Relaxed point defects in GeAs2SIn4 (I-4)

Each is one defect in a periodic cell, named by the atoms that it adds and removes. Nearby atoms may have rearranged, and its site needn't be the most stable one. Unless it was free, the lattice is the bulk crystal's, which may come from another functional.

As in place of one S atom (As33Ge16In64S15, charge -1), relaxed in r2SCAN+rVV10:
128
Lattice="0 -12.1879 -11.9763 -12.1879 0 -11.9763 12.1879 0 -11.9763" pbc="T T T"
As 0 -9.142 -32.925
In -1.555 -10.631 -31.373
Ge 3.044 -9.19 -29.941
In -4.526 -10.631 -28.499
In 1.513 -10.644 -28.467
In -1.519 -7.645 -28.463
S -6.086 -9.143 -26.943
As 0.001 -9.143 -26.941
S 6.088 -9.148 -26.941
S 0.005 -3.058 -26.943
In -7.59 -10.69 -25.405
In -1.502 -10.666 -25.434
In 4.567 -10.689 -25.398
In -4.567 -7.6 -25.396
In 1.506 -7.622 -25.429
In -1.488 -4.626 -25.393
As -9.141 -9.144 -23.953
As 9.139 -9.144 -23.953
Ge -6.091 -6.102 -23.953
As -3.04 -3.059 -23.956
As -3.049 -9.159 -23.933
As 3.049 -9.134 -23.929
Ge 0.049 -6.101 -23.943
Ge 6.088 -6.097 -23.943
Ge 0.001 -0.007 -23.947
In -10.691 -10.687 -22.493
In -4.591 -10.688 -22.49
In 1.491 -10.704 -22.515
In 7.591 -10.694 -22.498
In -7.595 -7.595 -22.497
In -1.492 -7.591 -22.519
In 4.59 -7.603 -22.49
In -4.591 -4.598 -22.499
In 1.501 -4.586 -22.484
In -1.509 -1.506 -22.496
As -6.087 -9.139 -20.964
As 0.001 -9.145 -20.967
As 6.088 -9.148 -20.962
S -9.138 -6.098 -20.956
S -3.042 -6.098 -20.959
As -0.004 -3.045 -20.957
As 6.095 -3.049 -20.956
S 3.051 -6.095 -20.948
In -7.626 -10.635 -19.43
In -1.539 -10.637 -19.417
In 4.55 -10.644 -19.418
In -10.635 -7.651 -19.396
In -4.549 -7.642 -19.42
In 1.54 -7.649 -19.421
In 7.627 -7.646 -19.432
In -7.635 -4.547 -19.414
In -1.546 -4.545 -19.419
In 4.551 -4.543 -19.408
In -4.553 -1.551 -19.418
In 1.539 -1.55 -19.425
As 6.098 -12.184 -17.966
Ge -3.052 -9.148 -17.957
Ge 3.048 -9.141 -17.959
Ge 9.139 -9.095 -17.965
As -6.101 -6.107 -17.965
As 0 -6.095 -17.966
As 6.096 -6.093 -17.964
Ge -9.144 -3.055 -17.953
Ge 9.135 -3.058 -17.957
Ge -3.049 -3.05 -17.958
Ge 3.046 -3.039 -17.96
As 0.005 -0.01 -17.988
As 6.086 -0.005 -17.963
In -4.558 -10.649 -16.505
In 1.545 -10.648 -16.511
In -7.665 -7.659 -16.518
In -1.547 -7.643 -16.511
In 4.556 -7.642 -16.507
In -10.643 -4.573 -16.511
In -4.555 -4.557 -16.519
In 7.634 -4.55 -16.492
In 1.542 -4.543 -16.51
In -7.635 -1.547 -16.517
In -1.546 -1.533 -16.519
In 4.547 -1.55 -16.493
S 0.001 -9.145 -14.968
As -9.125 -6.089 -14.962
As -3.05 -6.097 -14.971
As 3.047 -6.094 -14.972
As 9.136 -6.089 -14.975
S -6.091 -3.05 -14.976
S -0.003 -3.045 -14.97
S 6.093 -3.05 -14.96
As -9.138 -0.002 -14.97
As -3.059 -0.011 -14.969
As 3.048 -0.009 -14.976
As 9.141 -0.006 -14.971
In -1.505 -10.695 -13.427
In -4.596 -7.595 -13.428
In 1.506 -7.59 -13.425
In -7.59 -4.595 -13.437
In -1.506 -4.591 -13.431
In 4.588 -4.596 -13.42
In -10.681 -1.505 -13.429
In -4.591 -1.499 -13.44
In 1.488 -1.474 -13.416
In 7.601 -1.503 -13.418
Ge -0.005 -6.094 -11.972
As -9.136 -3.051 -11.977
As -3.053 -3.047 -11.978
As 3.037 -3.045 -11.98
Ge -6.087 -0.004 -11.97
Ge -0.052 -0.001 -11.966
Ge 6.086 -0.001 -11.977
In -1.5 -7.602 -10.517
In -4.592 -4.596 -10.524
In 1.505 -4.597 -10.518
In -7.595 -1.503 -10.525
In -1.503 -1.516 -10.506
In 4.589 -1.507 -10.523
S -3.046 -6.094 -8.985
As 0.004 -3.054 -8.977
As 6.094 -3.051 -8.984
S -9.137 -0.005 -8.987
S -3.049 -0.007 -8.971
S 3.046 -0.009 -8.979
S 9.138 -0.003 -8.981
In -1.538 -4.545 -7.442
In -4.552 -1.55 -7.431
In 1.547 -1.556 -7.439
As -0.009 -6.089 -6.005
As -0.002 -0.006 -5.988
In -1.544 -1.56 -4.53
